Relaxed surfaces of Bi3Te2I6Tl (Pc)

Miller indices refer to the conventional cell with roughly a = 14.1 Å, b = 8.9 Å, c = 7.7 Å, beta = 90.2°. A slab's termination, or an adsorbate's site, needn't be the most stable one. Unless it was free, the lattice is the bulk crystal's, which may come from another functional.

A (100) slab (6 Bi, 12 I, 4 Te and 2 Tl atoms), relaxed in r2SCAN+rVV10 with the first 8 atoms held:
24
Lattice="7.6402 0 0 0 9.0062 0 0 0 25.4153" pbc="T T F"
I 6.179 1.004 11.154
I 2.359 8.002 11.154
I 2.607 3.13 11.29
I 6.427 5.876 11.29
Te 1.235 1.117 14.485
Te 5.088 3.389 14.47
Te 1.268 5.617 14.47
Te 5.056 7.889 14.485
I 4.807 3.095 7.204
I 0.987 5.911 7.204
I 1.282 0.979 7.381
I 5.102 8.027 7.381
Tl 7.536 3.47 9.239
Tl 3.716 5.536 9.239
Bi 3.724 1.188 9.266
Bi 7.544 7.818 9.266
Bi 3.807 1.129 16.133
Bi 7.636 3.382 16.144
Bi 3.816 5.624 16.144
Bi 7.627 7.877 16.133
I 6.377 1.114 18.16
I 2.569 3.385 18.175
I 6.389 5.621 18.175
I 2.557 7.892 18.16

A (010) slab (12 Bi, 24 I, 8 Te and 4 Tl atoms), relaxed in r2SCAN+rVV10 with the first 20 atoms held:
48
Lattice="7.6402 0 0 -0.2148 14.1885 0 0 0 30.3977" pbc="T T F"
Te 1.235 1.608 11.813
I 6.191 12.13 11.804
Bi 3.593 14.153 11.827
Bi 3.727 6.84 11.886
I 2.607 4.803 13.826
I 4.826 8.863 13.811
Te 5.088 1.624 14.085
I 2.335 12.096 14.089
Bi 7.419 14.143 14.078
Tl -0.099 6.846 14.161
Tl 3.721 6.846 16.236
Te 1.268 1.624 16.312
I 6.155 12.096 16.309
Bi 3.599 14.143 16.319
I 6.427 4.803 16.572
I 1.006 8.863 16.587
Bi -0.093 6.84 18.512
Te 5.056 1.608 18.585
I 2.371 12.13 18.594
Bi 7.414 14.153 18.571
Tl 3.794 6.977 6.935
I 6.45 4.9 7.344
I 0.879 8.687 7.251
I 6.145 12.209 7.37
Te 1.279 1.685 7.517
Bi 3.383 14.183 7.641
Bi -0.088 6.827 9.31
I 2.388 12.076 9.438
I 2.498 5.107 9.468
Bi 7.337 14.157 9.47
Te 5.041 1.654 9.619
I 5.018 8.64 9.565
I 6.202 4.961 11.634
I 1.265 8.714 11.583
I 2.382 4.961 18.764
I 5.085 8.714 18.815
Te 1.221 1.654 20.779
I 1.198 8.64 20.832
I 6.319 5.107 20.93
Bi 3.517 14.157 20.928
I 6.208 12.076 20.96
Bi 3.732 6.827 21.088
Bi 7.203 14.183 22.757
Te 5.099 1.685 22.881
I 2.325 12.209 23.027
I 2.63 4.9 23.054
I 4.699 8.687 23.147
Tl -0.027 6.977 23.463

A (100) slab (6 Bi, 12 I, 4 Te and 2 Tl atoms), relaxed in r2SCAN+rVV10 with the first 8 atoms held:
24
Lattice="7.6402 0 0 0 9.0062 0 0 0 25.4685" pbc="T T F"
I 6.405 1.108 10.912
I 2.55 3.393 10.946
I 6.37 5.613 10.946
I 2.585 7.898 10.912
I 5.041 3.115 14.179
I 1.221 5.891 14.179
I 1.49 0.987 14.322
I 5.31 8.019 14.322
Te 1.259 1.121 7.246
Te 5.08 3.384 7.241
Te 1.26 5.622 7.241
Te 5.079 7.885 7.246
Bi 3.821 1.127 8.897
Bi 0.001 3.381 8.901
Bi 3.821 5.626 8.901
Bi 0.001 7.879 8.897
Bi 3.938 1.188 16.214
Tl 0.125 3.47 16.216
Tl 3.945 5.536 16.216
Bi 0.118 7.818 16.214
I 6.383 0.987 18.098
I 2.563 8.02 18.098
I 2.846 3.106 18.265
I 6.666 5.9 18.265

A (210) slab (12 Bi, 24 I, 8 Te and 4 Tl atoms), relaxed in r2SCAN+rVV10 with the first 18 atoms held:
48
Lattice="7.6402 0 0 -0.2148 22.9294 0 0 0 28.4669" pbc="T T F"
Bi 7.419 18.483 12.677
Te 1.053 21.271 12.748
I 1.006 10.112 12.803
I 6.179 3.845 12.862
Tl 7.541 6.959 12.887
I 6.191 15.451 12.851
Bi 3.599 20.244 14.063
Te 5.056 0.117 14.166
Tl 3.721 8.589 14.171
I 5.095 11.695 14.232
I 2.607 5.431 14.284
I 2.335 17.226 14.291
Bi 7.414 22.019 15.448
Te 1.235 1.873 15.548
I 1.275 13.246 15.454
Bi -0.093 10.372 15.584
I 6.155 18.969 15.664
I 6.427 7.588 15.983
I 0.793 2.126 7.319
Tl 5.135 1.174 7.424
I 5.008 4.215 8.65
Te 4.918 16.367 8.663
I 1.194 5.848 9.812
Te 1.023 17.824 9.965
Bi 7.546 2.937 10.053
Bi 7.178 15.284 10.07
I 6.192 0.274 10.33
I 4.723 7.734 11.013
Bi 3.514 16.694 11.222
I 2.378 13.839 11.324
Te 4.86 19.56 11.436
I 2.427 2.014 11.466
Bi 3.642 4.969 11.49
I 5.066 15.082 16.708
Bi 3.764 0.753 16.768
Te 5.106 3.553 16.834
Bi 3.699 12.433 17.026
I 2.306 20.761 17.112
I 2.39 9.485 17.242
Te 1.288 5.255 18.037
Bi 7.569 2.664 18.32
I 6.259 11.129 18.422
I 6.15 22.426 18.393
Bi 3.652 4.198 19.309
Tl 6.131 14.209 19.624
I 2.803 13.276 19.744
I 2.682 1.513 19.956
I 6.414 3.259 21.09

A (201) slab (18 Bi, 36 I, 12 Te and 6 Tl atoms), relaxed in r2SCAN+rVV10 with the first 24 atoms held:
72
Lattice="9.0062 0 0 0 20.6951 0 0 0 28.9888" pbc="T T F"
I 3.115 11.105 12.468
Te 3.389 0.745 12.68
Te 7.889 0.779 12.668
I 8.019 11.008 12.757
Bi 1.131 2.814 13.01
Bi 5.624 2.817 13.021
Bi 1.19 13.293 13.187
Tl 5.54 13.293 13.179
I 3.393 5.14 13.644
I 7.898 5.091 13.645
I 8.002 15.592 13.633
I 3.13 15.504 13.902
I 5.891 8.324 15.087
Te 1.117 18.693 15.288
Te 5.617 18.659 15.299
I 0.987 8.227 15.376
Bi 3.383 0.036 15.64
Bi 7.875 0.033 15.629
Tl 3.466 10.512 15.798
Bi 7.816 10.512 15.806
I 1.108 2.31 16.264
I 5.613 2.359 16.263
I 1.004 12.811 16.252
I 5.876 12.723 16.521
I 3.186 17.015 7.261
Tl 5.742 19.185 7.444
Te 3.403 6.365 7.582
Te 7.91 6.368 7.583
I 8.179 16.766 7.551
Bi 1.141 8.386 8.229
Bi 5.643 8.399 8.196
I 3.409 10.66 8.238
I 8.146 0.678 8.319
I 7.925 10.63 8.35
Bi 1.242 19.199 8.294
I 3.345 0.561 8.572
I 5.944 13.965 9.76
Te 1.152 3.503 10.005
Te 5.652 3.478 10.002
I 1.013 13.844 10.101
Bi 3.406 5.443 10.444
Bi 7.901 5.436 10.447
Tl 3.503 16.12 10.533
Bi 7.831 16.1 10.534
I 5.911 18.433 10.828
I 1.139 7.917 11.117
I 5.641 8.014 11.087
I 1.093 18.506 11.146
I 7.979 5.321 17.893
Te 3.413 15.992 17.908
Te 7.849 16.027 17.854
I 3.111 5.42 17.975
Bi 1.119 18.003 18.361
Bi 5.623 18.025 18.371
Bi 1.105 7.626 18.487
Tl 5.536 7.62 18.615
I 7.982 9.998 18.834
I 3.332 20.403 18.842
I 7.945 20.374 18.814
I 3.088 9.809 19.147
Te 1.111 13.184 20.273
I 5.63 2.521 20.389
Te 5.607 13.145 20.486
Bi 3.366 15.044 20.722
Bi 7.86 15.031 20.673
Bi 7.435 4.71 21.003
Tl 2.833 4.25 21.183
I 0.759 7.09 21.442
I 1.103 17.604 21.411
I 5.621 17.601 21.427
I 5.32 6.506 22.048
I 8.855 3.249 23.074
